Relaxed structures: amorphous Al51Ca27Ba22 oxide

A learned potential made each cell by melting and quenching, and DFT then relaxed it at 0 K.

A cell of the glass, with its volume free (Al22Ba10Ca12O55), relaxed in r2SCAN+rVV10:
99
Lattice="11.3583 0 0 0 11.3583 0 0 0 11.3583" pbc="T T T"
Ba 0.515 7.786 0.014
Ba 0.368 1.313 0.177
Ba 5.591 8.384 0.234
Al 8.514 2.117 0.285
Ca 8.966 10.401 0.445
O 1.726 10.279 0.594
O 5.077 3.936 0.657
O 9.674 3.293 0.815
Al 3.347 10.889 0.898
Ca 5.603 1.603 1.158
O 1.075 3.733 1.198
O 7.824 0.951 1.379
O 10.46 5.985 1.449
Al 10.829 4.261 1.716
O 3.408 1.076 1.788
Ca 8.904 7.735 1.863
O 10.507 9.485 2.017
O 3.992 9.983 2.248
Al 0.818 10.147 2.182
O 7.035 9.065 2.402
Ca 5.211 4.861 2.591
O 0.718 0.451 2.695
O 7.025 6.166 2.679
Ca 1.863 2.37 2.877
O 4.623 7.457 3.031
O 1.663 8.803 3.01
O 5.681 0.86 3.195
Al 4.127 0.165 3.329
Al 6.411 7.717 3.346
Ca 7.47 11.124 3.327
O 10.777 4.095 3.475
Al 3.414 8.816 3.536
O 3.308 4.085 3.757
Ba 1.212 6.092 3.75
Ca 8.823 5.359 3.887
O 8.955 7.633 4.074
Ca 10.481 9.198 4.451
O 3.278 1.336 4.624
O 5.746 3.286 4.609
O 3.929 10.293 4.652
Al 4.055 2.917 4.835
O 6.437 7.779 5.139
O 3.094 7.926 5.136
O 7.619 0.797 5.414
O 8.249 3.638 5.526
Ba 4.557 6.022 5.463
O 10.292 0.238 5.598
Al 6.967 2.415 5.552
O 0.24 7.654 5.636
Ba 10.763 2.875 5.682
Al 8.149 7.758 5.782
O 1.492 10.158 5.78
O 8.594 9.475 5.898
Al 2.911 11.34 5.855
O 1.23 4.86 6.022
O 8.946 6.134 6.066
Al 1.717 8.414 6.103
Al 8.726 11.135 6.343
Ca 5.09 9.228 6.418
O 3.843 3.426 6.56
Al 0.288 11.173 6.584
O 1.561 1.085 6.779
Al 8.128 4.824 6.851
Al 2.384 4.35 7.185
O 6.428 2.496 7.266
O 6.37 5.198 7.307
Ca 11.021 6.195 7.269
O 3.875 10.899 7.26
Al 5.272 3.784 7.643
O 7.667 7.618 7.721
O 2.175 8.013 7.729
O 3.454 5.504 7.941
O 11.049 10.258 7.904
O 8.586 0.003 8.088
O 9.154 4.296 8.131
O 4.962 7.714 8.235
Al 1.287 1.87 8.39
O 1.493 3.583 8.438
Al 6.38 6.684 8.423
O 10.929 1.53 8.497
Ca 8.424 2.264 8.651
Al 3.341 7.101 8.656
Ca 9.292 8.692 8.937
Ba 4.901 0.874 9.006
Al 10.127 0.036 9.073
O 4.898 3.513 9.311
O 10.692 7 9.306
Ba 1.942 10.019 9.282
O 2.257 1.221 9.672
O 6.407 5.822 9.998
O 10.625 10.246 10.35
O 9.251 1.062 10.45
O 2.942 7.139 10.353
Al 5.977 4.171 10.537
Ba 9.044 5.529 10.476
Ba 2.709 4.411 10.647
O 7.313 3.007 10.656
O 8.285 8.371 11.039
O 4.592 10.839 11.045

A cell of the glass, with its volume free (Al22Ba9Ca12O54), relaxed in r2SCAN+rVV10:
97
Lattice="11.3055 0 0 0 11.3055 0 0 0 11.3055" pbc="T T T"
Ba 10.879 2.442 0.114
O 10.995 4.874 0.299
Ca 3.686 9.446 0.319
O 10.691 9.449 0.488
O 5.727 1.187 0.574
O 3.31 7.103 0.722
O 6.5 9.615 0.775
O 0.507 0.216 0.972
Al 6.921 6.046 1.033
Al 4.123 1.671 1.088
Ba 2.256 4.534 1.181
O 8.446 6.991 1.186
O 7.206 4.339 1.382
Ca 7.641 1.624 1.79
O 4.367 3.251 1.77
O 3.317 0.312 1.866
Ca 9.474 4.949 1.866
O 5.845 6.94 2.03
Al 10.73 10.316 2.087
Al 1.64 0.622 2.229
Al 6.141 8.68 2.205
O 1.419 2.341 2.519
O 9.568 0.29 2.711
O 9.294 2.951 2.701
Al 8.799 7.707 2.812
O 4.602 9.24 2.757
Ca 3.78 7.178 2.899
O 10.057 8.925 3.044
Ca 5.771 3.8 3.238
O 1.952 5.902 3.379
O 7.409 8.624 3.404
O 0.816 10.789 3.364
O 6.136 1.472 3.626
O 9.306 6.284 3.697
Al 9.796 1.707 3.796
Ca 4.389 11.016 3.989
Al 1.478 2.526 4.259
O 4.626 5.316 4.253
Ca 8.533 10.304 4.322
Ba 0.242 7.341 4.564
O 2.469 1.109 4.824
O 11.132 2.272 4.781
Al 2.947 5.345 4.76
O 8.547 1.48 5.052
O 2.606 9.587 5.125
Al 1.478 10.923 5.053
Al 6.799 1.358 5.25
O 2.23 3.802 5.171
Ba 9.148 4.434 5.382
O 3.077 6.849 5.688
O 6.459 10.998 5.807
Ba 5.823 7.025 5.963
O 5.917 2.499 6.323
O 8.835 9.41 6.264
Al 2.675 8.36 6.402
Ca 3.507 2.56 6.523
O 0.619 11.028 6.568
O 10.796 5.595 6.722
O 7.196 5.092 6.956
O 1.009 8.162 7.02
Al 7.454 10.119 7.032
Ba 11.273 2.091 7.444
Al 5.966 3.955 7.443
O 4.307 4.595 7.437
O 3.83 9.055 7.526
Ca 10.544 9.499 7.593
Al 0.313 6.671 7.828
O 6.597 8.848 7.885
O 7.891 0.091 8.15
O 3.567 1.034 8.18
Ca 2.231 10.528 8.289
Ca 5.829 1.113 8.361
O 2.141 3.275 8.495
Al 2.961 4.849 8.636
O 1.703 6.05 8.666
Al 5.108 9.147 8.74
O 10.403 7.415 8.924
O 6.381 3.219 8.975
Ba 8.637 4.919 9.183
O 9.467 2.341 9.267
Al 8.92 0.673 9.43
Al 2.607 1.851 9.428
O 10.276 10.809 9.497
O 1.15 0.891 9.669
O 5.371 10.625 9.741
O 4.599 8.097 9.972
O 3.76 5.084 10.198
O 1.79 9.648 10.331
Ba 8.586 8.757 10.457
Al 0.386 10.666 10.681
O 6.203 5.995 10.758
Al 4.48 6.594 10.76
O 8.024 0.369 10.924
O 3.355 2.221 10.922
Ca 5.472 3.697 10.934
Ba 0.772 7.259 10.958
Al 6.375 11.064 11.123

A cell of the glass, with its volume free (Al22Ba10Ca11O54), relaxed in r2SCAN+rVV10:
97
Lattice="11.3259 0 0 0 11.3259 0 0 0 11.3259" pbc="T T T"
O 8.685 5.81 0.009
Al 1.153 4.134 0.09
Ba 10.179 1.46 0.321
O 10.704 4.083 0.262
O 2.476 8.856 0.362
O 0.996 0.413 0.493
O 10.867 7.656 0.614
Al 3.612 10.201 0.626
Ca 2.943 1.742 0.84
O 5.358 9.915 0.945
Al 9.323 7.038 1.112
Al 8.666 10.035 1.21
O 5.555 1.505 1.306
O 7.378 3.884 1.288
Al 9.215 4.406 1.315
O 8.164 8.344 1.325
Ca 1.467 6.991 1.479
O 10.298 10.356 1.638
O 1.888 3.871 1.702
Al 6.004 11.256 1.931
Ba 6.12 6.307 2.018
O 7.736 11.231 2.045
O 3.14 11.115 2.104
Al 6.198 2.866 2.246
O 4.724 3.822 2.426
O 9.688 3.02 2.501
O 9.285 5.866 2.474
O 3.516 6.278 2.46
Ca 0.886 10.916 2.593
Al 3.188 4.533 2.734
Ca 0.362 3.217 3.545
O 5.46 10.952 3.596
Al 3.728 10.606 3.653
O 6.918 2.414 3.78
O 6.333 8.183 3.802
O 3.304 8.969 3.833
Ca 8.779 1.008 3.859
Al 3.22 7.283 3.861
O 1.446 7.043 3.977
Ca 8.358 4.156 4.086
O 0.403 1.086 4.178
O 2.324 4.391 4.259
Ba 9.368 7.683 4.607
Al 6.401 9.759 4.553
O 6.864 5.591 4.77
O 8.072 10.182 4.787
O 2.877 0.091 4.911
Al 1.295 5.625 5.007
O 10.99 4.998 5.067
O 4.348 6.859 5.243
Al 6.169 7.104 5.167
Al 1.353 0.707 5.631
Ba 4.6 1.864 5.754
O 5.433 9.871 6
O 9.336 0.825 6.056
O 8.782 3.776 6.231
O 7.201 7.888 6.349
Al 8.762 10.574 6.349
O 2.042 6.025 6.523
Al 10.099 4.849 6.601
Al 3.789 5.839 6.6
Ba 2.988 9.07 6.555
O 1.953 1.927 6.726
O 0.95 10.685 6.744
O 4.506 4.292 6.819
O 9.862 9.274 6.821
Ca 6.779 4.359 7.02
O 9.493 6.439 7.04
Al 5.896 10.235 7.637
Al 8.14 7.326 7.696
Al 11.256 9.73 7.798
O 7.691 10.652 7.883
O 4.87 0.298 7.954
O 10.931 4.235 7.995
Ba 9.436 2.131 8.059
O 4.021 6.83 8.053
Ba 2.079 3.926 8.162
O 6.921 6.184 8.378
O 1.044 8.749 8.797
O 5.648 8.923 8.81
Al 5.525 7.147 8.859
Ba 2.123 0.529 9.02
O 7.16 3.13 8.976
O 10.42 10.669 9.115
O 8.573 8.239 9.158
Al 8.784 9.97 9.185
Ba 10.625 6.293 9.57
Ca 2.777 7.443 9.922
Ba 6.095 1.044 10.053
Ca 6.952 4.837 10.35
O 1.808 2.831 10.444
O 5.408 6.765 10.581
O 3.731 0.143 10.759
O 1.64 5.739 10.817
O 8.232 10.471 10.795
Ca 6.645 8.674 10.913
Ca 0.308 9.645 11.06

A cell of the glass, with its volume free (Al22Ba9Ca12O54), relaxed in r2SCAN+rVV10:
97
Lattice="11.2021 0 0 0 11.2021 0 0 0 11.2021" pbc="T T T"
Al 5.514 9.053 0.152
O 3.859 8.483 0.273
O 9.107 7.768 0.725
Ca 2.859 10.826 0.729
Ca 4.847 2.462 0.832
Ca 5.199 6.08 0.921
O 2.348 6.293 0.901
O 2.475 3.301 0.969
Ca 8.996 5.527 1.198
O 9.638 1.173 1.375
Al 7.965 1.715 1.439
Ca 0.334 2.278 1.506
Ba 10.498 9.741 1.505
O 7.793 3.468 1.574
O 6.12 9.486 1.745
O 0.162 4.764 1.816
Al 1.966 4.751 1.758
O 4.47 0.647 2.173
O 6.984 5.988 2.173
O 2.169 9.15 2.349
O 1.525 0.612 2.408
Al 2.43 7.435 2.438
O 5.094 4.148 2.566
Ca 7.747 7.998 2.663
Al 5.891 10.967 2.727
O 7.196 0.933 2.779
Al 6.863 4.342 2.822
O 3.944 6.658 2.928
O 2.399 4.469 3.443
Al 11.044 5.696 3.363
O 9.535 6.544 3.352
O 1.049 6.969 3.424
Al 1.783 10.436 3.483
Ca 3.188 1.76 3.778
Al 4.141 4.99 3.844
O 8.757 9.687 3.874
Ba 9.624 0.966 4.198
O 7.446 4.127 4.432
O 0.345 10.223 4.434
O 5.785 10.218 4.391
Ca 4.995 7.915 4.53
Ca 10.467 8.34 4.5
O 3.044 10.76 4.634
O 11.065 4.655 4.762
Al 1.486 3.967 4.915
O 4.154 3.473 5.023
O 1.242 2.26 5.058
O 7.142 7.911 5.119
Al 7.515 9.721 5.171
O 4.42 5.947 5.418
Ca 8.465 5.906 5.367
O 7.628 0.337 5.645
Al 4.481 10.536 5.636
Ba 6.328 2.525 6.045
Al 3.865 4.569 6.375
O 2.11 4.677 6.417
O 10.155 7.525 6.466
O 4.519 9.001 6.476
Ba 1.226 0.103 6.606
O 4.461 0.748 6.628
O 8.276 9.603 7.022
Al 8.356 0.178 7.211
O 9.884 1.048 7.181
Ba 10.879 3.503 7.236
Ba 1.566 7.14 7.224
O 8.376 4.984 7.527
Al 9.558 8.593 7.689
O 4.827 4.404 7.822
Ba 5.914 7.46 7.849
O 11.049 5.699 8.375
O 10.824 9.534 8.425
O 2.345 9.909 8.495
O 7.414 0.804 8.562
Ca 4.083 0.023 8.693
Al 9.34 5.882 8.69
O 8.738 7.57 8.939
Al 4.05 4.795 9.36
O 3.832 6.546 9.441
O 2.434 4.171 9.489
Al 1.027 9.399 9.496
Ba 7.271 3.542 9.568
Ba 10.171 0.704 9.851
O 1.287 7.71 9.979
Al 7.046 11.2 10.099
O 9.253 5.054 10.248
O 5.52 10.357 10.178
O 3.35 1.422 10.38
O 0.469 2.639 10.424
Ca 0.454 5.204 10.374
O 8.309 10.019 10.431
Al 2.223 2.741 10.463
Al 8.208 8.255 10.536
Al 2.844 7.352 10.633
O 5.133 4.325 10.655
O 6.509 7.741 10.706
O 0.803 10.446 10.869
O 7.046 1.395 11.163

A cell of the glass, with its volume free (Al22Ba10Ca12O55), relaxed in r2SCAN+rVV10:
99
Lattice="11.4612 0 0 0 11.4612 0 0 0 11.4612" pbc="T T T"
O 3.196 7.011 0.092
Ca 3.648 9.347 0.293
O 6.257 1.185 0.418
Al 2.379 3.631 0.766
Al 5.379 2.631 0.935
O 6.342 4.095 0.921
O 0.504 6.56 1.127
Al 0.321 1.05 1.24
Ca 8.522 3.317 1.436
O 1.599 2.254 1.499
Al 2.216 6.55 1.499
O 10.268 1.875 1.584
Ba 7.032 10.271 1.873
O 2.722 4.92 1.955
Ca 9.914 6.366 2.071
O 0.692 11.082 2.173
O 10.058 8.692 2.398
O 4.495 9.734 2.353
O 5.023 2.352 2.656
O 2.412 7.827 2.659
Ba 3.16 0.581 2.949
Ba 5.153 5.082 3.183
O 9.781 4.45 3.26
O 7.507 7.938 3.343
Ca 0.627 9.238 3.334
Al 3.746 8.657 3.485
O 7.243 3.59 3.624
O 7.027 0.564 3.739
Al 9.078 8.59 3.828
Al 6.279 2.132 3.868
Ba 10.283 0.873 4.05
O 4.77 7.426 4.201
Ba 1.002 4.131 4.302
Al 8.725 3.914 4.545
O 8.79 10.125 4.613
Al 6.358 7.979 4.689
O 2.782 9.454 4.716
O 2.971 2.349 4.947
O 9.868 7.475 4.91
Al 7.261 10.868 5.037
O 6.059 9.636 5.162
O 0.317 10.575 5.337
O 8.618 2.357 5.439
O 5.749 2.11 5.598
O 11.439 2.417 5.699
O 4.782 4.637 5.813
Al 4.187 2.993 6.042
O 8.84 4.967 5.978
Al 8.778 6.724 6.04
O 7.028 6.965 5.96
Al 1.708 9.821 6.006
Al 7.291 1.836 6.5
Ba 3.387 6.688 6.462
O 7.433 0.095 6.643
Ca 1.705 1.437 6.609
O 1.369 5.271 6.613
Ca 6.729 4.806 7.044
O 1.279 8.47 7.116
Ba 9.727 10.138 7.199
Ca 9.984 2.996 7.288
O 2.493 10.743 7.338
O 3.507 2.734 7.64
O 9.293 7.39 7.625
Ba 5.168 10.242 7.587
Ca 11.41 6.551 7.685
O 7.48 2.86 7.862
Ca 1.88 4.155 8.498
Al 1.734 9.561 8.467
O 9.989 1.041 8.551
O 6.988 8.71 8.621
O 1.155 1.872 8.871
O 10.539 4.598 8.94
O 3.385 5.924 8.94
Al 8.12 7.373 8.941
O 0.276 10.301 9.024
O 5.543 0.6 9.239
O 7.688 5.667 9.158
Al 0.042 0.571 9.288
O 2.871 8.792 9.516
Ca 7.85 1.356 9.637
Ca 3.382 1.577 9.606
O 0.785 6.862 9.82
Al 9.047 4.751 9.922
Al 2.544 7.096 9.907
Al 7.376 9.404 10.218
O 8.699 3.188 10.605
Ba 5.362 5.448 10.586
O 8.455 8.01 10.57
O 8.383 10.75 10.581
Ca 10.92 2.834 10.717
Al 5.36 0.045 10.871
O 0.065 0.625 11.027
O 1.247 4.316 11.002
Al 0.153 5.745 11.04
O 5.84 9.766 11.041
O 3.668 0.036 11.28
O 3.91 3.123 11.438
O 9.898 5.408 11.393
Ba 10.555 9.552 11.391

A cell of the glass, with its volume free (Al24Ba10Ca12O58), relaxed in r2SCAN+rVV10:
104
Lattice="11.599 0 0 0 11.599 0 0 0 11.599" pbc="T T T"
Al 1.275 1.966 0.009
O 6.897 9.805 0.01
Al 11.572 7.419 0.205
O 1.158 8.726 0.16
O 0.776 0.256 0.405
O 7.607 0.87 0.398
O 9.445 10.171 0.454
Al 5.238 9.579 0.758
O 4.361 11.084 0.839
Al 7.922 10.869 1.018
O 8.461 3.313 1.152
Ba 7.528 5.578 1.446
Al 7.234 2.167 1.631
O 1.31 2.72 1.575
O 10.631 7.62 1.635
Ca 11.564 10.016 1.639
Ca 3.812 7.178 1.774
O 5.496 2.422 1.851
O 4.948 5.27 2.254
O 5.514 8.69 2.313
Ba 10.504 1.904 2.403
Ba 2.84 0.94 2.574
O 7.642 10.672 2.687
Al 4.845 3.643 2.966
Ba 1.366 4.795 3.012
O 8.141 7.84 3.107
Al 9.907 7.847 3.202
Al 6.98 9.144 3.22
O 7.812 1.906 3.3
O 0.652 11.501 3.306
O 3.314 3.182 3.69
O 10.781 9.249 3.835
O 10.858 3.75 4.02
O 3 6.945 4.031
O 8.174 4.849 4.168
O 10.556 6.577 4.208
Al 7.558 3.218 4.459
O 5.842 3.585 4.486
Ba 5.83 6.399 4.481
Al 9.866 5.051 4.641
Al 11.352 10.752 4.585
Ca 7.783 0.164 4.692
O 6.513 9.547 4.861
O 10.036 0.193 5.108
Ca 0.398 7.871 5.474
Ba 3.625 9.796 5.564
Al 2.827 6.432 5.727
O 8.287 2.537 5.903
Ca 3.976 2.884 5.861
O 0.826 10.189 5.906
O 1.277 5.599 6.061
O 4.136 5.342 6.244
Ba 11.14 2.513 6.302
O 9.77 4.978 6.414
Al 6.974 8.987 6.476
O 4.093 0.597 6.551
O 6.594 7.313 6.703
O 2.625 7.894 6.655
O 8.692 9.24 6.773
O 7.01 0.536 7.021
O 1.959 3.087 7.107
Ca 7.575 5.415 7.17
Ca 9.552 11.258 7.201
O 11.066 7.533 7.435
Al 7.817 2.03 7.501
O 5.745 9.85 7.481
Al 5.396 0.003 7.557
Al 1.536 4.689 7.576
Al 10.486 5.929 7.639
Al 0.804 10.642 7.63
O 0.27 0.683 7.822
Al 4.217 5.013 7.972
Al 9.688 8.579 8.131
O 4.576 3.271 8.191
O 7.431 3.49 8.346
O 10.957 9.859 8.328
Ca 2.766 1.391 8.451
O 9.013 6.657 8.471
O 0.015 4.907 8.581
O 2.696 5.494 8.614
O 2.157 10.423 8.723
O 8.832 1.261 8.765
O 5.68 5.485 8.846
Ba 1.627 7.8 9.097
Al 5.936 3.745 9.223
O 5.228 0.415 9.259
Ba 5.828 7.967 9.388
O 8.545 9.426 9.386
Ca 7.253 11.321 9.702
Ba 10.776 0.114 10.126
Al 9.175 6.477 10.202
Al 11.417 4.545 10.406
Ca 8.512 2.923 10.54
O 9.666 4.878 10.543
O 10.319 7.806 10.546
O 2.73 1.572 10.728
O -0.001 2.819 10.683
O 6.283 3.211 10.795
Al 8.765 8.845 11.044
Ca 2.605 10.548 11.012
O 7.889 7.256 11.09
Ca 4.886 1.501 11.299
O 0.585 5.835 11.331
O 4.263 8.454 11.431
